Relaxed structures from a DFT study of an adlayer of SiH3 on Si-terminated NbSi2(10-12)

They can include metastable forms and reference structures, such as a clean host or a free molecule. Learned potentials proposed many of the starting structures, and made any amorphous part.

A slab (H48Nb27Si76), relaxed in rev-vdW-DF2 with the first 45 atoms held:
151
Lattice="14.3393 0 0 -4.658 10.7008 0 0 0 25" pbc="T T F"
Si 10.837 1.617 6
Si 6.56 2.243 6.037
Si -0.275 5.184 6
Si 9.787 5.81 6.037
Si 2.952 8.751 6
Si -1.325 9.377 6.037
Si 13.782 0.504 6.487
Si 2.67 4.071 6.487
Si 5.897 7.638 6.487
Nb 8.364 0.541 6.881
Si 4.105 1.081 6.863
Nb 11.592 4.108 6.881
Si 7.332 4.648 6.863
Nb 0.479 7.674 6.881
Si 10.559 8.215 6.863
Nb 0.284 2.986 7.313
Nb 3.511 6.553 7.313
Nb 6.738 10.12 7.313
Nb 1.702 0.082 7.744
Nb 4.929 3.648 7.744
Nb 8.156 7.215 7.744
Si 9.119 3.031 7.763
Si -1.993 6.598 7.763
Si 1.234 10.165 7.763
Si 12.238 1.901 8.138
Si 1.126 5.468 8.138
Si 4.353 9.035 8.138
Si 6.803 2.023 8.588
Si 2.526 2.649 8.626
Si 10.03 5.59 8.588
Si 5.753 6.216 8.626
Si -1.082 9.157 8.588
Si 8.981 9.783 8.626
Si 9.748 0.911 9.076
Si -1.364 4.478 9.076
Si 1.863 8.045 9.076
Nb 4.331 0.947 9.47
Si 0.071 1.487 9.451
Nb 7.558 4.514 9.47
Si 3.298 5.054 9.451
Nb 10.785 8.081 9.47
Si 6.525 8.621 9.451
Nb 10.589 3.393 9.901
Nb -0.523 6.96 9.901
Nb 2.704 10.526 9.901
Nb 12.027 0.466 10.349
Nb 0.893 4.055 10.327
Nb 4.109 7.615 10.336
Si -2.804 10.569 10.341
Si 5.065 3.429 10.384
Si 8.312 6.998 10.379
Si 8.162 2.305 10.749
Si 11.451 5.832 10.696
Si 0.344 9.42 10.673
Si 1.73 6.562 11.148
Si 12.852 3.029 11.186
Si 6.018 5.969 11.196
Si 9.27 9.587 11.161
Si 4.943 10.116 11.187
Si 2.753 2.396 11.264
Si 5.761 1.289 11.623
Si -2.143 8.399 11.563
Si 8.939 4.834 11.668
Si 10.346 1.785 11.79
Nb 0.34 1.417 12.134
Si -0.773 5.479 12.113
Nb 6.685 8.436 12.092
Si 2.446 9.06 12.096
Nb 3.492 4.843 12.158
Nb 3.436 0.138 12.412
Nb 9.806 7.365 12.619
Nb 6.566 3.746 12.66
Nb 0.062 7.982 12.807
Si 1.079 4.056 12.929
Nb 11.171 4.38 12.943
Si 4.082 7.345 12.925
Si 12.372 0.515 12.994
Nb 8.119 0.825 12.959
Si 4.077 2.461 13.58
Si 7.383 6.263 13.574
Si -3.722 9.946 13.581
Si -0.952 3.113 13.834
Si 1.061 10.3 13.775
Si 1.906 6.428 13.866
Si -2.041 6.733 13.886
H -3.236 7.933 13.936
H 6.343 9.028 13.861
H 3.432 4.776 14.009
Si 8.304 9.074 13.995
Si 4.696 9.33 14.019
H 9.558 0.346 14.057
Si 10.529 1.848 14.091
H 3.538 0.286 14.24
Si 8.673 3.54 14.239
Si 5.072 5.095 14.23
H 11.675 3.252 14.281
H 5.017 6.641 14.423
H 9.326 7.644 14.364
Si -1.464 9.286 14.422
Si 6.318 1.841 14.466
H 6.622 3.695 14.492
H 0.588 7.513 14.5
Si 9.617 5.676 14.555
Si 1.155 1.66 14.673
H 11.184 4.873 14.709
H 7.825 1.002 14.767
H 1.443 3.115 15.037
H 2.31 0.971 15.319
H 7.863 8.938 15.41
H 10.727 1.63 15.553
H 4.836 4.696 15.642
H 0.171 1.217 15.744
H 2.598 8.697 15.823
H 6.417 2.076 15.931
H 9.898 6.131 15.938
H -1.346 9.511 15.882
Si 7.107 6.584 15.992
Si 1.503 9.701 16.047
Si 3.848 2.319 16.144
H -0.477 5.357 16.075
Si 2.311 6.045 16.199
Si -1.563 6.386 16.185
Si -4.01 9.73 16.151
Si -1.198 2.789 16.258
H 5.875 7.369 16.276
H 10.476 8.239 16.283
H 4.198 0.883 16.399
Si 5.038 9.589 16.394
H 2.176 4.595 16.508
H 8.994 0.174 16.647
H 12.663 1.413 16.601
H 11.972 3.678 16.566
H 6.869 5.227 16.565
H 3.68 6.479 16.605
Si 8.724 3.272 16.697
H 6.48 9.796 16.737
H 9.01 10.094 16.746
H 8.209 7.197 16.793
H -0.965 7.594 16.817
H 6.718 0.111 16.871
H 2.573 2.617 16.859
H 4.87 3.115 16.898
H 0.455 9.024 16.851
H 1.335 6.794 17.034
H -2.963 10.348 17.015
H 9.407 2.019 17.122
H 11.715 5.874 17.096
H -0.069 3.173 17.157
H 9.529 4.406 17.246
H 4.444 8.565 17.295
H 7.396 3.305 17.377
